Relaxed point defects in ZnN6 (P21/c)

Each is one defect in a periodic cell, named by the atoms that it adds and removes. Nearby atoms may have rearranged, and its site needn't be the most stable one. Unless it was free, the lattice is the bulk crystal's, which may come from another functional.

Si in place of one N atom (N95SiZn16, atomic moments summing to 0.7 μB), loosely relaxed in r2SCAN+rVV10:
112
Lattice="-6.1083 0 6.7497 -7.6254 0 -6.8129 0 -16.0526 0" pbc="T T T"
Zn -7.654 -14.752 -6.006
N -7.445 -3.967 -6.024
N -7.493 -0.688 -5.653
N -7.376 -4.788 -5.225
N -5.878 -12.713 -5.108
N -7.081 -1.249 -4.66
N -5.526 -8.523 -4.639
N -5.784 -11.718 -4.543
N -9.225 -11.901 -4.364
N -8.914 -8.534 -4.358
N -7.317 -5.654 -4.364
Zn -5.65 -6.612 -3.975
N -6.699 -1.785 -3.715
N -10.031 -1.633 -3.717
Zn -8.928 -6.608 -3.622
N -7.766 -14.699 -3.331
N -4.396 -14.301 -3.088
Zn -5.556 -9.52 -2.901
N -10.836 -15.059 -2.394
N -7.393 -15.135 -2.334
N -10.663 -10.233 -2.285
N -7.282 -10.245 -2.304
N -3.805 -10.246 -2.334
N -5.177 -4.374 -2.271
Zn -8.955 -9.082 -2.216
N -5.385 -7.511 -2.208
N -4.019 -14.845 -2.147
N -7.22 -11.346 -1.784
N -8.865 -7.209 -1.778
N -10.613 -11.323 -1.744
N -5.116 -3.36 -1.733
N -3.693 -11.236 -1.621
N -11.912 -6.914 -1.614
N -10.359 -15.479 -1.363
N -7.004 -15.58 -1.277
N -7.148 -12.379 -1.288
N -3.616 -15.411 -1.154
N -10.516 -12.345 -1.23
N -4.874 -7.124 -1.198
N -5.08 -2.287 -1.16
N -11.948 -2.233 -1.21
N -1.667 -2.215 -1.234
N -9.523 -4.484 -1.129
N -8.606 -3.655 -1.004
N -3.562 -12.147 -0.941
N -8.547 -2.411 -0.935
Zn -10.223 -1.366 -0.759
Zn -3.38 -1.327 -0.781
N -1.097 -6.393 -0.653
N -11.411 -6.347 -0.704
Si -9.542 -6.196 -0.685
Zn -6.84 -1.49 -0.66
N -4.359 -6.751 -0.231
N -5.558 -10.025 0.113
N -9.056 -9.914 0.126
N -12.465 -9.346 0.057
Zn -10.344 -14.543 0.421
N -2.083 -9.361 0.384
Zn -6.911 -14.651 0.517
Zn -3.491 -14.729 0.746
N -3.046 -3.87 0.927
N -12.057 -13.768 1.036
N -8.615 -13.764 1.002
N -8.502 -9.462 1.029
N -5.15 -9.462 1.022
N -9.284 -6.301 1.02
N -1.767 -13.862 1.129
N -5.218 -13.764 1.064
N -12.071 -8.943 1.056
N -3.304 -0.663 1.137
N -6.681 -0.53 1.123
N -10.159 -0.416 1.072
N -6.503 -3.725 1.173
N -1.695 -8.955 1.397
N -6.357 -4.797 1.554
N -2.953 -4.818 1.565
N -10.523 -3.269 1.597
N -10.362 -4.395 1.652
N -8.533 -12.826 1.778
N -5.127 -12.825 1.833
N -1.699 -12.849 1.813
N -10.301 -5.638 1.783
N -7.906 -8.982 1.964
N -4.734 -8.864 1.997
Zn -4.525 -6.906 1.953
N -6.246 -5.935 1.982
N -2.839 -1.162 2.14
N -9.703 -0.768 2.135
Zn -7.945 -6.946 2.24
N -2.899 -5.84 2.235
N -6.272 -0.945 2.184
N -8.428 -11.96 2.522
N -4.989 -11.954 2.568
N -9.278 -1.129 3.143
N -5.881 -1.346 3.188
N -3.662 -14.65 3.445
N -7.034 -14.401 3.663
Zn -4.753 -9.598 3.837
Zn -8.184 -9.433 3.928
N -7.979 -4.026 4.002
N -4.555 -4.039 4.088
N -8.171 -7.417 4.192
N -4.777 -7.472 4.299
N -6.489 -10.24 4.514
N -6.628 -14.892 4.62
N -7.863 -3.151 4.735
N -4.426 -3.167 4.819
N -7.665 -6.884 5.167
N -6.423 -11.163 5.315
N -6.188 -15.417 5.621
Zn -6.055 -1.354 5.986
N -6.327 -12.018 6.069

Si in place of one N atom (N95SiZn16, charge +2, atomic moments summing to 0.7 μB), loosely relaxed in r2SCAN+rVV10:
112
Lattice="-6.1083 0 6.7497 -7.6254 0 -6.8129 0 -16.0526 0" pbc="T T T"
Zn -7.738 -14.842 -6.112
N -7.467 -4.07 -6.044
N -7.613 -0.722 -5.666
N -7.322 -4.982 -5.365
N -5.957 -12.849 -5.081
N -9.254 -11.776 -4.747
N -5.657 -8.756 -4.652
N -5.815 -11.836 -4.555
N -9.084 -8.778 -4.643
N -7.215 -5.964 -4.648
N -7.155 -1.196 -4.644
Zn -5.551 -6.84 -4.124
Zn -8.881 -6.865 -3.934
N -6.731 -1.643 -3.676
N -10.237 -1.532 -3.642
Zn -9.084 -10.278 -3.382
Zn -5.621 -10.192 -3.312
N -7.81 -14.396 -3.162
N -4.427 -14.426 -3.164
N -8.702 -3.948 -2.852
N -7.372 -10.552 -2.435
N -3.891 -10.28 -2.414
N -10.73 -10.434 -2.297
N -10.845 -14.963 -2.228
N -7.428 -14.911 -2.204
N -3.998 -14.928 -2.222
N -5.371 -4.325 -2.194
N -6.159 -7.343 -2.077
N -8.626 -3.151 -2.034
N -12.023 -3.342 -1.843
Si -7.949 -7.178 -1.741
N -5.253 -3.299 -1.696
N -3.738 -11.21 -1.622
N -7.29 -11.4 -1.548
N -10.662 -11.272 -1.407
N -1.498 -7.107 -1.293
N -10.452 -15.479 -1.203
N -7.018 -15.436 -1.193
N -3.533 -15.449 -1.231
N -11.675 -7.065 -1.23
N -5.346 -7.057 -1.184
N -11.983 -2.31 -1.193
N -1.714 -2.311 -1.176
N -5.167 -2.206 -1.16
N -8.57 -2.305 -1.148
N -3.582 -12.058 -0.871
N -7.754 -5.621 -0.779
Zn -3.44 -1.37 -0.765
N -7.169 -12.17 -0.712
Zn -10.291 -1.406 -0.73
Zn -6.888 -1.353 -0.693
N -10.573 -12.048 -0.569
N -8.369 -8.372 -0.483
N -4.56 -6.795 -0.405
N -1.057 -6.737 -0.304
N -11.186 -6.624 -0.284
N -12.642 -9.506 0.03
N -2.424 -9.368 0.09
N -5.681 -9.704 0.222
N -8.212 -5.272 0.238
Zn -10.366 -14.761 0.677
Zn -3.593 -14.771 0.668
Zn -6.976 -14.678 0.696
N -8.354 -8.432 0.713
N -2.962 -4.047 0.936
N -12.216 -9.118 1.021
N -12.151 -13.896 1.091
N -1.83 -13.912 1.112
N -8.705 -13.823 1.144
N -5.245 -13.814 1.099
N -1.962 -9.072 1.095
N -3.403 -0.656 1.125
N -5.284 -9.231 1.192
N -10.26 -0.65 1.159
N -6.867 -0.585 1.187
N -10.499 -3.783 1.318
N -5.969 -3.636 1.328
N -1.742 -12.831 1.618
N -2.927 -4.993 1.581
N -8.644 -12.723 1.664
N -5.141 -12.82 1.8
N -6.123 -4.667 1.795
N -8.383 -8.573 1.862
N -10.267 -4.746 1.887
N -8.55 -11.681 2.136
N -4.851 -8.727 2.208
N -9.821 -1.118 2.188
N -2.993 -1.112 2.174
N -6.431 -1.019 2.232
N -2.924 -6.013 2.26
N -6.325 -5.786 2.272
N -5.017 -11.892 2.46
N -10.008 -5.796 2.478
Zn -4.674 -6.774 2.747
Zn -8.139 -5.977 3.08
N -9.413 -1.574 3.16
N -6.022 -1.438 3.221
N -3.585 -14.475 3.609
N -7.049 -14.418 3.611
Zn -8.29 -9.377 3.848
Zn -4.805 -9.496 4.068
N -7.991 -4.302 4.332
N -6.611 -10.27 4.393
N -8.084 -7.461 4.386
N -4.458 -4.315 4.365
N -6.665 -14.942 4.559
N -4.568 -7.535 4.596
N -7.895 -3.326 4.936
N -6.569 -11.261 5.111
N -6.252 -15.492 5.559
N -6.468 -12.176 5.795
Zn -6.071 -1.417 5.977

Si in place of one N atom (N95SiZn16, charge +3), loosely relaxed in r2SCAN+rVV10:
112
Lattice="-6.1083 0 6.7497 -7.6254 0 -6.8129 0 -16.0526 0" pbc="T T T"
Zn -7.741 -14.809 -6.156
N -7.447 -4.027 -5.883
N -7.538 -0.67 -5.699
N -7.289 -4.977 -5.266
N -9.363 -12.995 -4.869
N -6.052 -12.86 -4.903
N -9.059 -8.922 -4.88
N -5.602 -8.805 -4.854
N -7.094 -1.149 -4.673
N -7.122 -6.002 -4.606
N -6.043 -11.959 -4.179
N -9.212 -12.191 -4.052
Zn -8.718 -7.028 -3.915
N -6.681 -1.604 -3.705
Zn -9.317 -10.304 -3.563
N -10.213 -1.488 -3.626
Zn -5.561 -10.152 -3.447
N -7.787 -14.627 -3.189
N -4.367 -14.424 -3.193
N -8.648 -3.869 -2.913
N -3.934 -10.297 -2.434
N -7.467 -9.979 -2.448
N -5.288 -4.315 -2.306
N -10.896 -14.956 -2.209
N -7.397 -15.036 -2.185
N -3.963 -14.915 -2.235
N -10.763 -10.297 -2.241
N -8.583 -3.092 -2.076
Si -7.748 -8.124 -1.975
N -6.049 -7.672 -1.94
N -11.97 -3.349 -1.803
N -5.192 -3.31 -1.76
N -3.82 -11.243 -1.653
N -7.455 -10.88 -1.564
N -10.704 -11.154 -1.364
N -10.517 -15.455 -1.172
N -3.519 -15.426 -1.229
N -11.79 -7.083 -1.179
N -1.492 -7.041 -1.222
N -11.939 -2.313 -1.161
N -8.533 -2.285 -1.153
N -5.118 -2.239 -1.174
N -6.977 -15.474 -1.137
N -5.37 -7.157 -1.063
N -1.68 -2.299 -1.127
N -3.691 -12.092 -0.899
N -8.031 -5.65 -0.926
N -7.449 -11.73 -0.814
Zn -3.417 -1.347 -0.751
Zn -10.249 -1.38 -0.697
Zn -6.825 -1.393 -0.645
N -10.643 -11.923 -0.517
N -8.501 -8.465 -0.419
N -4.674 -6.664 -0.302
N -11.288 -6.659 -0.224
N -1.051 -6.686 -0.228
N -2.507 -9.356 -0.13
N -12.783 -9.64 -0.047
N -8.009 -5.025 -0.006
N -5.673 -9.696 0.256
Zn -3.628 -14.77 0.67
Zn -10.385 -14.721 0.699
Zn -6.988 -14.732 0.771
N -8.349 -8.536 0.764
N -12.26 -9.228 0.883
N -1.991 -9.149 0.873
N -12.169 -13.812 1.127
N -8.695 -13.773 1.061
N -5.273 -13.771 1.087
N -2.815 -4.109 1.145
N -3.405 -0.64 1.14
N -1.846 -13.882 1.156
N -5.259 -9.221 1.218
N -10.202 -0.596 1.184
N -6.821 -0.625 1.243
N -10.327 -3.641 1.254
N -5.868 -3.637 1.304
N -8.657 -12.677 1.591
N -10.089 -4.644 1.746
N -5.127 -12.789 1.797
N -2.786 -5.076 1.755
N -6.047 -4.649 1.804
N -8.315 -8.594 1.914
Zn -11.461 -6.826 1.917
N -8.604 -11.628 2.056
N -4.802 -8.724 2.225
N -9.839 -5.748 2.243
N -9.766 -1.059 2.216
N -2.98 -1.083 2.189
N -6.275 -5.752 2.306
N -6.396 -1.062 2.292
N -2.796 -6.125 2.405
N -4.95 -11.868 2.457
Zn -4.631 -6.761 2.746
Zn -8.087 -5.907 3.14
N -9.357 -1.517 3.188
N -5.996 -1.489 3.281
N -3.633 -14.492 3.615
N -7.07 -14.425 3.554
Zn -8.345 -9.307 4.013
Zn -4.898 -9.514 4.059
N -6.677 -10.313 4.354
N -8.069 -7.389 4.45
N -7.979 -4.301 4.407
N -4.394 -4.33 4.415
N -6.679 -14.922 4.513
N -4.671 -7.517 4.642
N -7.872 -3.317 4.995
N -6.648 -11.294 5.089
N -6.26 -15.448 5.523
N -6.571 -12.194 5.793
Zn -6.02 -1.372 5.949

Li in place of one Zn atom (LiN96Zn15, charge -1), loosely relaxed in r2SCAN+rVV10:
112
Lattice="-6.1083 0 6.7497 -7.6254 0 -6.8129 0 -16.0526 0" pbc="T T T"
Li -7.698 -14.599 -6.14
N -7.328 -3.862 -5.884
N -7.53 -0.576 -5.539
N -7.237 -4.797 -5.229
N -5.864 -12.703 -4.927
N -9.035 -8.632 -4.682
N -5.619 -8.629 -4.663
N -7.172 -5.803 -4.538
N -7.101 -1.073 -4.534
N -9.138 -11.772 -4.318
N -5.806 -11.752 -4.273
Zn -8.898 -6.679 -4.129
Zn -5.455 -6.678 -4.107
N -10.133 -1.538 -3.629
N -6.691 -1.517 -3.545
N -4.351 -14.469 -3.164
N -7.836 -14.396 -3.152
Zn -9.043 -9.499 -2.871
Zn -5.611 -9.505 -2.855
N -8.705 -4.208 -2.472
N -5.201 -4.229 -2.442
N -10.772 -10.251 -2.306
N -3.892 -10.261 -2.282
N -8.911 -7.493 -2.288
N -5.431 -7.502 -2.271
N -10.848 -14.935 -2.217
N -7.411 -14.883 -2.203
N -3.948 -14.941 -2.197
N -7.334 -10.219 -2.237
N -8.606 -3.255 -1.841
N -5.103 -3.271 -1.817
N -12.031 -3.206 -1.822
N -10.685 -11.275 -1.646
N -3.839 -11.284 -1.618
N -7.265 -11.243 -1.574
N -8.461 -7.02 -1.268
N -11.888 -6.922 -1.254
N -10.39 -15.408 -1.199
N -6.953 -15.393 -1.198
N -3.521 -15.429 -1.173
N -4.995 -7.026 -1.247
N -1.569 -6.927 -1.205
N -5.042 -2.252 -1.151
N -11.952 -2.189 -1.154
N -8.521 -2.241 -1.169
N -1.609 -2.193 -1.104
N -10.566 -12.227 -1.019
N -3.767 -12.235 -0.983
N -7.168 -12.188 -0.934
Zn -6.779 -1.306 -0.875
Zn -10.224 -1.314 -0.723
Zn -3.345 -1.328 -0.687
N -8.042 -6.57 -0.295
N -4.584 -6.573 -0.271
N -11.463 -6.46 -0.29
N -1.157 -6.465 -0.236
N -12.602 -9.564 0.103
N -9.178 -9.617 0.211
N -5.709 -9.62 0.228
N -2.285 -9.576 0.152
Zn -10.436 -14.66 0.695
Zn -3.461 -14.645 0.702
Zn -6.951 -14.761 0.75
N -6.589 -3.897 0.824
N -10.02 -3.839 0.893
N -3.142 -3.84 0.923
N -8.667 -13.828 1.099
N -5.235 -13.834 1.115
N -12.07 -13.696 1.145
N -12.178 -9.103 1.067
N -1.862 -9.111 1.114
N -6.776 -0.688 1.094
N -1.843 -13.689 1.16
N -8.752 -9.143 1.167
N -5.288 -9.145 1.186
N -10.207 -0.587 1.168
N -3.346 -0.579 1.196
N -9.917 -4.787 1.529
N -6.49 -4.825 1.488
N -3.054 -4.786 1.564
N -8.578 -12.816 1.773
N -5.164 -12.822 1.79
N -1.719 -12.705 1.843
N -6.328 -1.195 2.1
N -8.297 -8.646 2.175
N -4.834 -8.648 2.195
N -9.843 -5.804 2.203
N -6.416 -5.822 2.192
N -2.987 -5.799 2.244
N -9.767 -1.081 2.182
N -2.911 -1.07 2.214
N -8.467 -11.866 2.407
N -5.06 -11.871 2.425
Zn -8.133 -6.682 2.643
Zn -4.705 -6.679 2.663
N -5.911 -1.679 3.056
N -9.353 -1.552 3.147
N -7.055 -14.634 3.473
N -3.648 -14.478 3.631
Zn -8.284 -9.401 4.051
Zn -4.861 -9.399 4.076
N -7.854 -4.151 4.322
N -4.507 -4.158 4.357
N -6.623 -15.048 4.465
N -6.576 -10.271 4.471
N -8.118 -7.416 4.528
N -4.72 -7.41 4.549
N -7.773 -3.204 4.966
N -6.504 -11.3 5.131
N -6.176 -15.427 5.513
N -6.405 -12.256 5.753
Zn -6.024 -1.25 6.159

Li in place of one Zn atom (LiN96Zn15, charge +1), loosely relaxed in r2SCAN+rVV10:
112
Lattice="-6.1083 0 6.7497 -7.6254 0 -6.8129 0 -16.0526 0" pbc="T T T"
N -7.333 -3.982 -6.034
N -7.57 -0.929 -5.481
N -7.226 -4.85 -5.289
Li -8.664 -15.305 -5.164
N -6.329 -12.439 -4.634
N -9.032 -8.606 -4.645
N -5.624 -8.552 -4.518
N -7.144 -5.789 -4.543
N -6.991 -1.31 -4.485
N -9.185 -11.669 -4.365
N -5.664 -11.603 -4.333
Zn -8.881 -6.681 -4.048
Zn -5.396 -6.611 -4
N -10.25 -1.536 -3.731
N -6.452 -1.638 -3.52
N -4.52 -14.632 -3.4
N -7.959 -14.859 -3.336
Zn -9.053 -9.509 -2.845
Zn -5.622 -9.303 -2.619
N -8.588 -4.284 -2.473
N -4.124 -14.996 -2.382
N -7.467 -15.152 -2.338
N -10.823 -15.068 -2.255
N -10.781 -10.277 -2.257
N -7.309 -10.277 -2.283
N -5.142 -4.227 -2.327
N -3.897 -10.201 -2.233
N -8.845 -7.523 -2.238
N -5.456 -7.358 -2.138
N -8.5 -3.313 -1.871
N -7.258 -11.351 -1.709
N -3.826 -11.273 -1.665
N -5.03 -3.266 -1.711
N -10.752 -11.294 -1.586
N -10.214 -15.553 -1.32
N -6.949 -15.484 -1.305
N -3.702 -15.391 -1.318
N -11.862 -6.842 -1.317
N -1.578 -6.828 -1.266
N -7.198 -12.366 -1.178
N -8.44 -7.052 -1.198
N -11.929 -2.332 -1.211
N -8.443 -2.272 -1.234
N -1.572 -2.245 -1.194
N -3.737 -12.29 -1.138
N -4.98 -6.899 -1.121
N -4.959 -2.233 -1.061
N -10.7 -12.246 -0.946
Zn -10.205 -1.489 -0.779
Zn -3.256 -1.266 -0.773
Zn -6.734 -1.424 -0.689
N -11.474 -6.348 -0.354
N -1.139 -6.356 -0.313
N -8.053 -6.6 -0.213
N -4.535 -6.451 -0.162
N -13.171 -14.551 -0.123
N -2.294 -9.447 0.148
N -9.139 -9.715 0.239
N -5.709 -9.665 0.224
N -12.555 -9.42 0.193
N -12.17 -14.411 0.326
Zn -3.535 -14.408 0.407
Zn -6.898 -14.625 0.512
Zn -10.135 -14.838 0.552
N -9.991 -3.802 0.868
N -6.574 -3.769 0.935
N -3.012 -3.788 0.966
N -8.613 -13.809 1.084
N -5.26 -13.734 1.082
N -1.864 -9.033 1.13
N -10.19 -0.699 1.092
N -6.77 -0.523 1.112
N -3.028 -0.391 1.05
N -1.945 -13.618 1.18
N -8.736 -9.19 1.179
N -5.281 -9.163 1.167
N -12.157 -8.993 1.184
N -9.908 -4.749 1.51
N -6.471 -4.745 1.529
N -2.95 -4.755 1.579
N -8.625 -12.809 1.788
N -5.182 -12.779 1.841
N -1.794 -12.612 1.826
N -9.731 -1.131 2.13
N -6.276 -0.985 2.126
N -2.846 -0.984 2.098
N -8.3 -8.649 2.174
N -4.821 -8.644 2.161
N -9.835 -5.759 2.187
N -6.395 -5.782 2.167
N -2.919 -5.785 2.232
N -8.604 -11.885 2.461
Zn -8.113 -6.679 2.548
N -5.069 -11.898 2.564
Zn -4.669 -6.657 2.574
N -9.314 -1.535 3.119
N -5.83 -1.417 3.09
N -3.766 -14.611 3.67
N -7.025 -14.351 3.687
N -4.499 -4.032 3.962
Zn -8.289 -9.299 4.092
Zn -4.832 -9.335 4.069
N -7.947 -4.073 4.068
N -7.134 -15.194 4.404
N -6.572 -10.167 4.496
N -4.654 -7.361 4.483
N -8.162 -7.326 4.486
N -7.804 -3.2 4.795
N -4.38 -3.218 4.757
N -6.509 -11.126 5.252
N -6.427 -12.018 5.967
Zn -6.02 -2.154 6.59

Li in place of one Zn atom (LiN96Zn15, atomic moments summing to 0.6 μB), loosely relaxed in r2SCAN+rVV10:
112
Lattice="-6.1083 0 6.7497 -7.6254 0 -6.8129 0 -16.0526 0" pbc="T T T"
N -7.354 -3.934 -6.077
Li -7.948 -14.825 -5.285
N -7.259 -4.797 -5.324
N -7.746 -0.915 -5.35
N -6.473 -12.249 -4.737
N -5.472 -11.764 -4.738
N -9.063 -8.568 -4.728
N -5.673 -8.541 -4.577
N -7.183 -5.732 -4.563
N -9.328 -11.573 -4.421
N -7.134 -1.307 -4.383
Zn -8.897 -6.651 -4.071
Zn -5.445 -6.588 -4.066
N -10.208 -1.615 -3.661
N -6.566 -1.637 -3.434
N -7.714 -14.676 -3.279
N -4.355 -14.431 -3.175
Zn -9.074 -9.579 -2.993
Zn -5.659 -9.308 -2.682
N -7.328 -10.307 -2.385
N -8.643 -4.305 -2.359
N -5.128 -4.215 -2.395
N -7.308 -15.065 -2.277
N -10.7 -15.037 -2.319
N -10.805 -10.227 -2.262
N -3.958 -10.224 -2.303
N -8.843 -7.559 -2.297
N -4.011 -14.895 -2.179
N -5.494 -7.356 -2.206
N -11.954 -3.183 -1.884
N -8.547 -3.32 -1.777
N -5.028 -3.267 -1.757
N -10.766 -11.285 -1.654
N -7.249 -11.346 -1.747
N -3.889 -11.212 -1.587
N -10.057 -15.459 -1.379
N -11.892 -6.852 -1.298
N -1.602 -6.841 -1.31
N -6.883 -15.485 -1.231
N -8.445 -7.115 -1.245
N -5.012 -6.908 -1.187
N -8.471 -2.272 -1.16
N -1.577 -2.195 -1.153
N -3.639 -15.384 -1.136
N -10.7 -12.272 -1.073
N -7.16 -12.319 -1.148
N -4.97 -2.256 -1.079
N -11.908 -2.209 -1.14
N -3.791 -12.135 -0.915
Zn -6.734 -1.424 -0.75
Zn -10.171 -1.335 -0.762
Zn -3.285 -1.284 -0.742
N -1.174 -6.366 -0.353
N -12.861 -15.045 -0.297
N -11.486 -6.369 -0.336
N -8.06 -6.693 -0.244
N -4.564 -6.478 -0.221
N -12.628 -9.421 0.15
N -2.371 -9.389 0.078
N -9.118 -9.8 0.213
N -5.753 -9.607 0.205
Zn -10.228 -14.607 0.506
N -12.229 -14.468 0.501
Zn -6.897 -14.704 0.625
Zn -3.497 -14.619 0.741
N -6.61 -3.901 0.775
N -3.068 -3.81 0.94
N -10.028 -3.723 0.993
N -8.572 -13.779 1.089
N -12.217 -8.989 1.133
N -1.917 -8.98 1.051
N -6.742 -0.615 1.107
N -10.112 -0.546 1.09
N -5.25 -13.794 1.155
N -8.748 -9.252 1.152
N -5.325 -9.134 1.162
N -3.26 -0.554 1.154
N -1.91 -13.627 1.257
N -6.501 -4.823 1.446
N -3.005 -4.764 1.571
N -9.928 -4.715 1.559
N -8.508 -12.814 1.832
N -1.849 -12.578 1.839
N -5.183 -12.81 1.872
N -8.346 -8.682 2.145
N -6.273 -1.147 2.095
N -9.71 -0.989 2.14
N -4.863 -8.638 2.167
N -9.851 -5.771 2.165
N -6.421 -5.811 2.159
N -2.964 -5.787 2.237
N -2.916 -1.095 2.183
N -8.431 -11.92 2.545
Zn -8.146 -6.713 2.499
N -5.074 -11.893 2.552
Zn -4.698 -6.658 2.605
N -5.843 -1.657 3.029
N -9.334 -1.394 3.151
N -7.083 -14.602 3.607
N -3.671 -14.623 3.602
Zn -8.332 -9.345 4.061
Zn -4.883 -9.342 4.084
N -7.911 -4.016 4.098
N -4.407 -4.084 4.227
N -7.072 -15.344 4.435
N -8.173 -7.349 4.442
N -6.609 -10.185 4.499
N -4.705 -7.359 4.506
N -7.787 -3.144 4.83
N -6.561 -11.228 5.142
N -6.495 -12.203 5.739
Zn -6.015 -1.939 6.588

Ge in place of one N atom (GeN95Zn16, charge -1), loosely relaxed in r2SCAN+rVV10:
112
Lattice="-6.1083 0 6.7497 -7.6254 0 -6.8129 0 -16.0526 0" pbc="T T T"
Zn -7.697 -14.747 -6.051
N -7.361 -3.816 -5.89
N -7.535 -0.658 -5.621
N -7.261 -4.782 -5.279
N -5.909 -12.799 -5.03
N -8.97 -8.661 -4.941
N -9.236 -11.756 -4.583
N -5.692 -8.631 -4.596
N -7.187 -5.816 -4.638
N -7.09 -1.168 -4.614
N -5.797 -11.835 -4.422
Zn -5.475 -6.664 -4.091
Zn -8.851 -6.664 -3.967
N -10.066 -1.68 -3.677
N -6.681 -1.663 -3.661
N -7.798 -14.653 -3.203
N -4.422 -14.447 -3.091
Zn -9.117 -9.506 -3.043
Zn -5.729 -9.383 -2.708
N -10.842 -10.393 -2.493
N -7.406 -10.395 -2.403
N -9.071 -7.701 -2.411
N -5.296 -4.206 -2.386
N -10.811 -15.031 -2.279
N -4.005 -10.259 -2.273
N -7.403 -15.091 -2.213
N -5.52 -7.427 -2.218
N -3.996 -14.917 -2.131
N -8.578 -4.399 -2.144
N -10.741 -11.354 -1.754
N -11.886 -3.282 -1.773
N -5.155 -3.246 -1.779
N -7.31 -11.382 -1.699
N -8.522 -3.368 -1.648
N -3.9 -11.233 -1.549
N -10.355 -15.49 -1.256
N -11.807 -7.015 -1.264
N -6.985 -15.545 -1.173
N -4.978 -6.958 -1.237
N -1.628 -2.182 -1.158
N -3.538 -15.416 -1.126
N -10.601 -12.259 -1.059
N -8.476 -2.263 -1.125
N -11.89 -2.235 -1.144
N -5.055 -2.208 -1.142
N -7.2 -12.309 -1.028
N -3.747 -12.146 -0.869
Ge -8.557 -7.383 -0.787
Zn -10.179 -1.405 -0.657
Zn -3.348 -1.346 -0.69
N -1.102 -6.145 -0.624
Zn -6.777 -1.482 -0.512
N -11.293 -6.625 -0.307
N -4.479 -6.508 -0.307
N -2.409 -9.212 -0.155
N -12.507 -9.602 0.12
N -9.221 -9.367 0.069
N -5.796 -9.564 0.181
N -7.632 -6.623 0.415
Zn -10.382 -14.656 0.579
Zn -6.956 -14.664 0.631
Zn -3.525 -14.724 0.781
N -1.878 -8.942 0.841
N -3.123 -3.875 0.823
N -10.049 -3.735 1.022
N -6.525 -3.583 1.038
N -12.1 -13.833 1.074
N -8.677 -13.836 1.114
N -5.245 -13.82 1.124
N -1.791 -13.848 1.141
N -12.166 -9.126 1.111
N -5.386 -9.07 1.134
N -8.868 -9.291 1.195
N -3.334 -0.643 1.211
N -10.212 -0.55 1.159
N -6.761 -0.548 1.256
N -2.994 -4.816 1.469
N -9.994 -4.705 1.642
N -1.712 -12.771 1.705
N -6.308 -4.487 1.722
N -5.2 -12.777 1.757
N -8.624 -12.887 1.886
N -4.955 -8.562 2.148
N -2.895 -5.823 2.146
N -8.426 -8.985 2.244
N -2.871 -1.17 2.2
N -9.775 -0.978 2.205
Zn -7.998 -6.669 2.252
N -9.903 -5.719 2.303
N -6.285 -0.991 2.277
N -5.134 -11.801 2.353
N -6.185 -5.426 2.469
N -8.549 -12.013 2.621
Zn -4.649 -6.616 2.654
N -9.367 -1.386 3.198
N -5.833 -1.426 3.24
N -3.613 -14.582 3.564
N -7.043 -14.47 3.648
Zn -4.892 -9.382 4.001
N -8.032 -3.977 4.076
N -7.999 -7.288 4.209
Zn -8.37 -9.262 4.306
N -4.262 -4.261 4.445
N -6.612 -10.233 4.495
N -4.703 -7.426 4.543
N -6.616 -14.941 4.606
N -7.864 -3.119 4.813
N -6.526 -11.231 5.189
N -7.594 -6.691 5.19
N -6.153 -15.441 5.608
N -6.43 -12.169 5.844
Zn -6.001 -1.385 6.043
